Relaxed point defects in PtCu3Be4 (Im-3m)

Each is one defect in a periodic cell, named by the atoms that it adds and removes. Nearby atoms may have rearranged, and its site needn't be the most stable one. Unless it was free, the lattice is the bulk crystal's, which may come from another functional.

One interstitial H atom (Be16Cu12HPt4), relaxed in r2SCAN with the lattice free:
33
Lattice="5.4174 5.5827 -0.0004 5.4174 0.0002 -5.4186 -5.4174 0.0002 -5.4186" pbc="T T T"
Be 3.972 4.177 -9.602
Be 1.315 1.374 -9.52
Pt 2.668 2.757 -8.187
Cu 5.398 3.03 -8.188
Cu 5.398 5.547 -8.187
Be -1.352 1.374 -6.852
Be 1.314 1.374 -6.852
Be 4.093 1.374 -6.883
Be 1.393 4.154 -6.759
Be 3.97 4.177 -6.774
Be 6.827 4.177 -6.774
Cu -2.728 0.045 -5.478
Cu 2.689 0.045 -5.478
Cu -2.727 2.703 -5.478
Cu 2.689 2.703 -5.478
Cu -0.019 2.775 -5.462
Cu 5.398 2.775 -5.494
Pt 5.398 5.57 -5.5
Be 1.407 4.177 -4.183
Be 3.984 4.154 -4.196
Be 6.812 4.154 -4.196
Be -1.323 1.374 -4.073
Be 1.284 1.374 -4.073
Be 4.064 1.374 -4.101
H -0.019 1.374 -2.771
Pt 2.71 2.757 -2.769
Cu 5.398 2.784 -2.768
Cu 5.398 5.301 -2.769
Cu 2.705 5.555 -2.769
Cu 8.091 5.555 -2.769
Be 1.285 1.374 -1.465
Be 3.986 4.154 -1.34
Pt 5.398 5.577 -0.038
